Relaxed structures: I41/amd ThCl4(101) on Pbam Bi2Al4O9(100)

2 cells of ThCl4(101) on 2 of Bi2Al4O9(100), with [010] along [010]; the film is strained by +0.2% and −4.7% in the plane and +1.2% along its normal. The learned potential PET-MAD placed the film on the substrate, for up to three pairs of terminations. DFT then relaxed up to 6 Å on each side of the interface, with the rest of the substrate held and the rest of the film rigid, and the same atoms of each slab alone.

The interface (40 Al, 20 Bi, 64 Cl, 90 O and 16 Th atoms), relaxed in r2SCAN+rVV10:
230
Lattice="0 8.1016 0 -11.3532 0 0 0 0 57.6" pbc="T T F"
Bi -11.352 1.064 6.889
Bi -5.675 1.064 6.889
O -5.676 7.503 8.102
O 0.001 7.503 8.102
O -9.983 1.789 8.213
O -7.049 1.779 8.217
O -4.306 1.789 8.213
O -1.372 1.779 8.217
O -8.516 7.452 8.303
O -2.84 7.452 8.303
Al -8.516 2.262 8.986
Al -2.839 2.262 8.986
Al -9.917 7.83 9.267
Al -7.113 7.832 9.264
Al -4.24 7.83 9.267
Al -1.436 7.832 9.264
O -8.516 3.84 9.607
O -2.839 3.84 9.607
O -5.678 0.478 10.34
O -0.001 0.478 10.34
O -8.52 0.953 10.307
O -2.843 0.953 10.307
O -9.905 6.399 10.409
O -7.126 6.402 10.409
O -4.228 6.399 10.409
O -1.449 6.402 10.409
Al -8.514 5.299 10.532
Al -2.838 5.299 10.532
Bi -5.677 2.693 10.659
Bi 0 2.693 10.659
Bi -5.677 6.749 11.934
Bi -0.001 6.749 11.934
Al -8.516 1.318 12.078
Al -2.839 1.318 12.078
O -5.676 4.592 12.121
O 0 4.592 12.121
O -8.515 4.758 12.201
O -2.839 4.758 12.201
O -9.947 2.356 12.257
O -7.085 2.356 12.254
O -4.27 2.356 12.257
O -1.408 2.356 12.254
O -8.515 0 13.222
O -2.838 0 13.222
Al -9.876 4.051 13.222
Al -7.154 4.051 13.222
Al -4.199 4.051 13.222
Al -1.477 4.051 13.222
O -9.932 5.721 14.196
O -7.098 5.721 14.196
O -4.256 5.721 14.196
O -1.421 5.721 14.196
O -8.515 3.345 14.279
O -2.838 3.345 14.279
O -5.677 3.496 14.323
O 0 3.496 14.323
Al -8.515 6.788 14.367
Al -2.838 6.788 14.367
Bi -5.677 1.337 14.506
Bi 0 1.337 14.506
Bi -5.677 5.388 15.785
Bi 0 5.388 15.785
Al -8.515 2.737 15.925
Al -2.838 2.737 15.925
O -8.515 7.396 16.012
O -2.838 7.396 16.012
O -5.677 7.547 15.968
O 0 7.547 15.968
O -9.932 1.67 16.096
O -7.098 1.67 16.096
O -4.256 1.67 16.096
O -1.421 1.67 16.096
Al -9.876 0 17.07
Al -7.154 0 17.07
Al -4.199 0 17.07
Al -1.477 0 17.07
O -8.515 4.051 17.07
O -2.838 4.051 17.07
O -9.932 6.432 18.043
O -7.098 6.432 18.043
O -4.256 6.432 18.043
O -1.421 6.432 18.043
O -8.515 0.706 18.127
O -2.838 0.706 18.127
O -5.677 0.554 18.171
O 0 0.554 18.171
Al -8.515 5.364 18.214
Al -2.838 5.364 18.214
Bi -5.677 2.713 18.354
Bi 0 2.713 18.354
Bi -5.677 6.764 19.633
Bi 0 6.764 19.633
Al -8.515 1.313 19.773
Al -2.838 1.313 19.773
O -5.677 4.605 19.816
O 0 4.605 19.816
O -9.932 2.381 19.944
O -7.098 2.381 19.944
O -4.256 2.381 19.944
O -1.421 2.381 19.944
O -8.515 4.757 19.86
O -2.838 4.757 19.86
O -8.515 0 20.917
O -2.838 0 20.917
Al -9.876 4.051 20.917
Al -7.154 4.051 20.917
Al -4.199 4.051 20.917
Al -1.477 4.051 20.917
O -8.522 3.347 21.933
O -2.84 3.341 21.931
O -7.069 5.735 21.856
O -1.399 5.74 21.875
O -9.938 5.763 21.902
O -4.264 5.752 21.899
O -11.342 3.515 22.032
O -5.663 3.51 22.028
Al -8.486 6.778 22.066
Al -2.822 6.781 22.068
Bi -5.67 1.351 22.2
Bi -0.005 1.358 22.229
Bi -11.342 5.414 23.487
Bi -5.674 5.403 23.479
Al -8.569 2.814 23.598
Al -2.899 2.812 23.597
O -4.224 1.642 23.735
O -7.136 1.767 23.711
O -9.907 1.652 23.759
O -1.457 1.779 23.758
O -5.709 7.623 23.78
O -0.043 7.638 23.811
O -8.398 7.124 23.853
O -2.78 7.147 23.852
O -8.691 4.272 24.51
O -3.075 4.274 24.497
Al -7.154 0.351 24.806
Al -4.275 0.207 24.912
Al -1.471 0.352 24.856
Al -9.966 0.221 24.951
Al -8.505 5.824 25.186
Al -2.872 5.825 25.165
O -8.518 0.622 25.85
O -10.012 6.448 25.801
O -4.353 6.452 25.831
O -2.856 0.621 25.873
O -5.763 0.589 26.01
O -1.412 6.011 26.05
O -0.084 0.555 26.082
O -7.117 5.996 26.189
Bi -0.057 6.925 27.234
Bi -5.74 7.041 27.248
Cl -10.092 4.29 28.801
Cl -4.646 1.551 29.049
Cl -0.038 1.073 29.763
Cl -5.736 4.785 29.776
Cl -2.72 6.609 29.799
Cl -8.422 7.351 29.828
Cl -2.095 3.682 30.383
Cl -7.774 2.181 30.451
Th -2.746 1.07 30.665
Th -8.435 4.787 30.689
Th -9.694 0.807 31.985
Th -4.005 5.05 31.976
Cl -10.227 3.38 32.402
Cl -4.445 7.627 32.411
Cl -4.273 2.486 32.613
Cl -9.931 6.332 32.581
Cl -1.089 0.655 32.816
Cl -6.752 5.018 32.839
Cl -7.348 0.794 33.41
Cl -1.667 5.155 33.386
Cl -10.14 0.956 34.933
Cl -4.463 5.007 34.933
Cl -4.925 0.921 35.524
Cl -10.602 4.971 35.524
Cl -1.645 2.398 35.884
Cl -7.345 3.5 35.863
Cl -7.321 6.449 35.884
Cl -1.668 7.551 35.863
Th -7.757 0.925 36.286
Th -2.08 4.976 36.286
Th -3.317 0.929 37.735
Th -8.993 4.98 37.735
Cl -9.418 2.408 38.149
Cl -3.755 3.508 38.131
Cl -3.742 6.459 38.149
Cl -9.431 7.559 38.131
Cl -6.151 0.935 38.498
Cl -0.475 4.986 38.498
Cl -0.935 0.9 39.086
Cl -6.611 4.951 39.086
Cl -3.744 0.956 40.622
Cl -9.42 5.007 40.622
Cl -9.882 0.921 41.214
Cl -4.206 4.971 41.214
Cl -6.602 2.398 41.574
Cl -0.949 3.5 41.552
Cl -0.925 6.449 41.574
Cl -6.626 7.551 41.552
Th -1.361 0.925 41.975
Th -7.037 4.976 41.975
Th -8.274 0.929 43.424
Th -2.597 4.98 43.424
Cl -3.022 2.408 43.839
Cl -8.712 3.508 43.82
Cl -8.699 6.459 43.839
Cl -3.035 7.559 43.82
Cl -11.108 0.935 44.187
Cl -5.432 4.986 44.187
Cl -5.892 0.9 44.775
Cl -0.215 4.951 44.775
Cl -8.678 0.922 46.334
Cl -3.001 4.973 46.334
Cl -3.59 0.939 46.817
Cl -9.266 4.989 46.817
Cl -0.206 2.424 47.197
Cl -5.931 3.485 47.157
Cl -5.883 6.475 47.197
Cl -0.254 7.536 47.157
Th -6.331 0.929 47.733
Th -0.654 4.979 47.733
Th -1.881 0.929 48.928
Th -7.557 4.98 48.928
Cl -8.008 2.417 49.549
Cl -2.331 6.468 49.549
Cl -2.323 3.496 49.552
Cl -7.999 7.546 49.552
Cl -4.614 0.932 49.943
Cl -10.29 4.983 49.943
Cl -0.036 0.913 50.711
Cl -5.712 4.964 50.711

The strained slab of I41/amd ThCl4(101) alone (64 Cl and 16 Th atoms), relaxed in r2SCAN+rVV10:
80
Lattice="0 8.1016 0 -11.3532 0 0 0 0 35.84" pbc="T T F"
Cl -4.617 0.72 7.066
Cl -10.294 4.763 7.066
Cl -0.043 1.142 7.815
Cl -5.719 5.192 7.816
Cl -2.55 3.571 8.032
Cl -8.231 7.62 8.029
Cl -7.8 2.471 8.396
Cl -2.126 6.523 8.394
Th -2.756 1.004 8.806
Th -8.433 5.053 8.805
Th -9.676 1.002 10.023
Th -3.999 5.054 10.024
Cl -4.543 2.486 10.475
Cl -10.221 6.536 10.473
Cl -9.903 3.56 10.709
Cl -4.227 7.611 10.709
Cl -1.06 1.151 10.926
Cl -6.737 5.202 10.926
Cl -7.337 0.782 11.425
Cl -1.66 4.835 11.425
Cl -10.118 0.946 12.991
Cl -4.441 4.997 12.991
Cl -4.904 0.91 13.583
Cl -10.58 4.961 13.583
Cl -1.623 2.388 13.943
Cl -7.323 3.49 13.921
Cl -7.3 6.439 13.943
Cl -1.647 7.54 13.921
Th -7.735 0.915 14.344
Th -2.058 4.966 14.344
Th -3.295 0.919 15.793
Th -8.971 4.97 15.793
Cl -9.397 2.398 16.208
Cl -3.733 3.498 16.189
Cl -3.72 6.449 16.208
Cl -9.409 7.549 16.189
Cl -6.13 0.925 16.556
Cl -0.453 4.976 16.556
Cl -0.913 0.89 17.144
Cl -6.589 4.941 17.144
Cl -3.722 0.946 18.68
Cl -9.398 4.997 18.68
Cl -9.861 0.91 19.272
Cl -4.184 4.961 19.272
Cl -6.58 2.388 19.632
Cl -0.927 3.49 19.611
Cl -0.903 6.439 19.632
Cl -6.604 7.54 19.611
Th -1.339 0.915 20.034
Th -7.016 4.966 20.034
Th -8.252 0.919 21.483
Th -2.575 4.97 21.483
Cl -3.001 2.398 21.897
Cl -8.69 3.498 21.878
Cl -8.677 6.449 21.897
Cl -3.013 7.549 21.878
Cl -11.087 0.925 22.245
Cl -5.41 4.976 22.245
Cl -5.87 0.89 22.833
Cl -0.193 4.941 22.833
Cl -8.656 0.912 24.392
Cl -2.979 4.963 24.392
Cl -3.568 0.929 24.876
Cl -9.244 4.979 24.876
Cl -5.909 3.475 25.215
Cl -0.232 7.526 25.215
Cl -0.184 2.414 25.255
Cl -5.861 6.465 25.255
Th -6.309 0.918 25.791
Th -0.632 4.969 25.791
Th -1.859 0.919 26.986
Th -7.535 4.97 26.986
Cl -7.986 2.407 27.608
Cl -2.301 3.486 27.61
Cl -2.309 6.458 27.608
Cl -7.978 7.536 27.61
Cl -4.592 0.922 28.001
Cl -10.269 4.973 28.001
Cl -0.014 0.903 28.769
Cl -5.691 4.954 28.769
